Relaxed structures from a DFT study of TaH2 adsorbed on N-terminated ε-TaN(10-11)

They can include metastable forms and reference structures, such as a clean host or a free molecule. Learned potentials proposed many of the starting structures, and made any amorphous part.

A slab (H2N48Ta49), relaxed in rev-vdW-DF2 with the first 56 atoms held:
99
Lattice="10.7408 0 0 0 10.4199 0 0 0 25" pbc="T T F"
N 3.712 1.023 6
N 9.083 3.628 6
N 3.712 6.233 6
N 9.083 8.838 6
Ta 5.541 0 6.553
Ta 0.17 2.605 6.553
Ta 5.541 5.21 6.553
Ta 0.17 7.815 6.553
Ta 2.224 0 6.961
N 7.594 0.559 6.961
Ta 7.594 2.605 6.961
N 2.224 3.164 6.961
Ta 2.224 5.21 6.961
N 7.594 5.769 6.961
Ta 7.594 7.815 6.961
N 2.224 8.374 6.961
Ta 9.648 0 7.369
Ta 4.277 2.605 7.369
Ta 9.648 5.21 7.369
Ta 4.277 7.815 7.369
N 0.735 1.023 7.922
N 6.106 3.628 7.922
N 0.735 6.233 7.922
N 6.106 8.838 7.922
N 5.292 1.023 8.447
N 10.662 3.628 8.447
N 5.292 6.233 8.447
N 10.662 8.838 8.447
Ta 7.12 0 9
Ta 1.75 2.605 9
Ta 7.12 5.21 9
Ta 1.75 7.815 9
Ta 3.803 0 9.408
N 9.174 0.559 9.408
Ta 9.174 2.605 9.408
N 3.803 3.164 9.408
Ta 3.803 5.21 9.408
N 9.174 5.769 9.408
Ta 9.174 7.815 9.408
N 3.803 8.374 9.408
Ta 0.486 0 9.816
Ta 5.857 2.605 9.816
Ta 0.486 5.21 9.816
Ta 5.857 7.815 9.816
N 2.315 1.023 10.369
N 7.685 3.628 10.369
N 2.315 6.233 10.369
N 7.685 8.838 10.369
N 6.872 1.023 10.894
N 1.501 3.628 10.894
N 6.872 6.233 10.894
N 1.501 8.838 10.894
Ta 8.7 0 11.447
Ta 3.33 2.605 11.447
Ta 8.7 5.21 11.447
Ta 3.33 7.815 11.447
N 0.009 0.552 11.849
N 5.39 3.169 11.839
Ta 0.029 7.789 11.849
Ta 0.013 2.594 11.852
Ta 5.387 5.203 11.854
N 0.011 5.749 11.861
N 5.385 8.374 11.859
Ta 5.394 10.415 11.867
Ta 7.439 2.597 12.275
Ta 2.065 5.213 12.267
Ta 7.445 7.816 12.267
Ta 2.06 10.415 12.267
N 3.885 1.02 12.792
N 9.262 3.622 12.804
N 3.899 6.233 12.807
N 9.29 8.825 12.786
N 8.432 0.981 13.346
N 3.023 3.613 13.34
N 8.416 6.212 13.334
N 3.052 8.828 13.345
Ta 4.903 2.641 13.881
Ta 10.357 5.191 13.939
Ta 4.974 7.852 13.938
Ta 10.36 10.402 13.921
N 1.628 0.558 14.34
Ta 1.478 2.579 14.27
N 6.973 3.211 14.303
Ta 6.86 5.257 14.272
N 1.632 5.788 14.323
Ta 1.508 7.803 14.269
N 7.031 8.394 14.333
Ta 6.911 10.405 14.297
Ta 3.717 0.055 14.596
Ta 3.726 5.248 14.609
Ta 9.104 7.844 14.595
Ta 9.047 2.562 14.682
N 0.012 3.555 15.147
N 5.378 6.228 15.149
N 0.017 8.774 15.161
N 5.374 1.027 15.336
Ta 6.495 2.427 16.151
H 8.355 2.725 16.454
H 6.269 3.028 17.855

A slab (H2N48Ta49), relaxed in rev-vdW-DF2 with the first 56 atoms held:
99
Lattice="10.7408 0 0 0 10.4199 0 0 0 25" pbc="T T F"
N 3.712 1.023 6
N 9.083 3.628 6
N 3.712 6.233 6
N 9.083 8.838 6
Ta 5.541 0 6.553
Ta 0.17 2.605 6.553
Ta 5.541 5.21 6.553
Ta 0.17 7.815 6.553
Ta 2.224 0 6.961
N 7.594 0.559 6.961
Ta 7.594 2.605 6.961
N 2.224 3.164 6.961
Ta 2.224 5.21 6.961
N 7.594 5.769 6.961
Ta 7.594 7.815 6.961
N 2.224 8.374 6.961
Ta 9.648 0 7.369
Ta 4.277 2.605 7.369
Ta 9.648 5.21 7.369
Ta 4.277 7.815 7.369
N 0.735 1.023 7.922
N 6.106 3.628 7.922
N 0.735 6.233 7.922
N 6.106 8.838 7.922
N 5.292 1.023 8.447
N 10.662 3.628 8.447
N 5.292 6.233 8.447
N 10.662 8.838 8.447
Ta 7.12 0 9
Ta 1.75 2.605 9
Ta 7.12 5.21 9
Ta 1.75 7.815 9
Ta 3.803 0 9.408
N 9.174 0.559 9.408
Ta 9.174 2.605 9.408
N 3.803 3.164 9.408
Ta 3.803 5.21 9.408
N 9.174 5.769 9.408
Ta 9.174 7.815 9.408
N 3.803 8.374 9.408
Ta 0.486 0 9.816
Ta 5.857 2.605 9.816
Ta 0.486 5.21 9.816
Ta 5.857 7.815 9.816
N 2.315 1.023 10.369
N 7.685 3.628 10.369
N 2.315 6.233 10.369
N 7.685 8.838 10.369
N 6.872 1.023 10.894
N 1.501 3.628 10.894
N 6.872 6.233 10.894
N 1.501 8.838 10.894
Ta 8.7 0 11.447
Ta 3.33 2.605 11.447
Ta 8.7 5.21 11.447
Ta 3.33 7.815 11.447
Ta 0.017 2.589 11.847
N 5.395 3.179 11.836
Ta 5.392 -0.001 11.869
N 0.012 0.545 11.851
Ta 5.388 5.212 11.857
N 0.01 5.751 11.862
Ta 0.027 7.789 11.851
N 5.384 8.378 11.856
Ta 7.453 2.592 12.254
Ta 2.061 5.213 12.268
Ta 7.44 7.811 12.276
Ta 2.064 10.412 12.268
N 3.885 1.03 12.787
N 9.273 3.618 12.788
N 3.897 6.237 12.809
N 9.284 8.819 12.792
N 8.439 0.973 13.342
N 3.031 3.62 13.338
N 8.39 6.189 13.351
N 3.058 8.833 13.356
Ta 4.909 2.651 13.869
Ta 10.343 5.192 13.941
Ta 4.981 7.849 13.94
Ta 10.365 10.398 13.92
N 6.993 3.182 14.229
Ta 6.896 0.005 14.302
N 1.637 0.561 14.343
Ta 1.487 2.582 14.27
N 1.623 5.788 14.324
Ta 1.505 7.802 14.268
N 7.027 8.415 14.334
Ta 6.876 5.234 14.423
Ta 3.729 0.089 14.596
Ta 3.713 5.266 14.606
Ta 9.098 7.82 14.596
Ta 9.064 2.555 14.663
N 0.017 3.55 15.148
N 5.332 6.263 15.182
N 0.01 8.77 15.158
N 5.397 1.069 15.343
Ta 6.564 2.538 16.081
H 6.783 4.452 16.252
H 8.404 2.655 16.473

A slab (H2N48Ta49), relaxed in rev-vdW-DF2 with the first 56 atoms held:
99
Lattice="10.7408 0 0 0 10.4199 0 0 0 25" pbc="T T F"
N 3.712 1.023 6
N 9.083 3.628 6
N 3.712 6.233 6
N 9.083 8.838 6
Ta 5.541 0 6.553
Ta 0.17 2.605 6.553
Ta 5.541 5.21 6.553
Ta 0.17 7.815 6.553
Ta 2.224 0 6.961
N 7.594 0.559 6.961
Ta 7.594 2.605 6.961
N 2.224 3.164 6.961
Ta 2.224 5.21 6.961
N 7.594 5.769 6.961
Ta 7.594 7.815 6.961
N 2.224 8.374 6.961
Ta 9.648 0 7.369
Ta 4.277 2.605 7.369
Ta 9.648 5.21 7.369
Ta 4.277 7.815 7.369
N 0.735 1.023 7.922
N 6.106 3.628 7.922
N 0.735 6.233 7.922
N 6.106 8.838 7.922
N 5.292 1.023 8.447
N 10.662 3.628 8.447
N 5.292 6.233 8.447
N 10.662 8.838 8.447
Ta 7.12 0 9
Ta 1.75 2.605 9
Ta 7.12 5.21 9
Ta 1.75 7.815 9
Ta 3.803 0 9.408
N 9.174 0.559 9.408
Ta 9.174 2.605 9.408
N 3.803 3.164 9.408
Ta 3.803 5.21 9.408
N 9.174 5.769 9.408
Ta 9.174 7.815 9.408
N 3.803 8.374 9.408
Ta 0.486 0 9.816
Ta 5.857 2.605 9.816
Ta 0.486 5.21 9.816
Ta 5.857 7.815 9.816
N 2.315 1.023 10.369
N 7.685 3.628 10.369
N 2.315 6.233 10.369
N 7.685 8.838 10.369
N 6.872 1.023 10.894
N 1.501 3.628 10.894
N 6.872 6.233 10.894
N 1.501 8.838 10.894
Ta 8.7 0 11.447
Ta 3.33 2.605 11.447
Ta 8.7 5.21 11.447
Ta 3.33 7.815 11.447
N 0.007 0.55 11.846
Ta 0.015 2.593 11.85
N 5.389 3.161 11.845
Ta 5.392 5.198 11.857
N 0.01 5.753 11.86
Ta 0.026 7.791 11.851
N 5.383 8.376 11.861
Ta 5.396 10.413 11.858
Ta 7.446 2.594 12.28
Ta 2.067 5.215 12.264
Ta 7.438 7.821 12.277
Ta 2.057 10.414 12.257
N 3.889 1.025 12.786
N 9.269 3.629 12.797
N 3.905 6.235 12.804
N 9.282 8.827 12.785
N 8.414 0.983 13.325
N 3.034 3.621 13.334
N 8.412 6.208 13.342
N 3.045 8.822 13.336
Ta 4.909 2.663 13.905
Ta 10.361 5.201 13.937
Ta 4.985 7.861 13.941
Ta 10.354 10.415 13.921
N 1.622 0.559 14.326
Ta 1.492 2.581 14.258
Ta 6.847 5.25 14.291
N 1.634 5.798 14.32
Ta 1.495 7.811 14.268
Ta 6.95 0.006 14.387
N 6.992 3.194 14.361
N 7.041 8.374 14.374
Ta 3.698 0.051 14.569
Ta 3.724 5.256 14.603
Ta 9.091 7.847 14.596
Ta 9.101 2.559 14.662
N 0.04 3.57 15.142
N 5.373 6.233 15.161
N 0.004 8.791 15.16
N 5.244 1.079 15.326
Ta 6.678 2.167 16.112
H 7.277 0.381 16.366
H 8.535 2.597 16.519
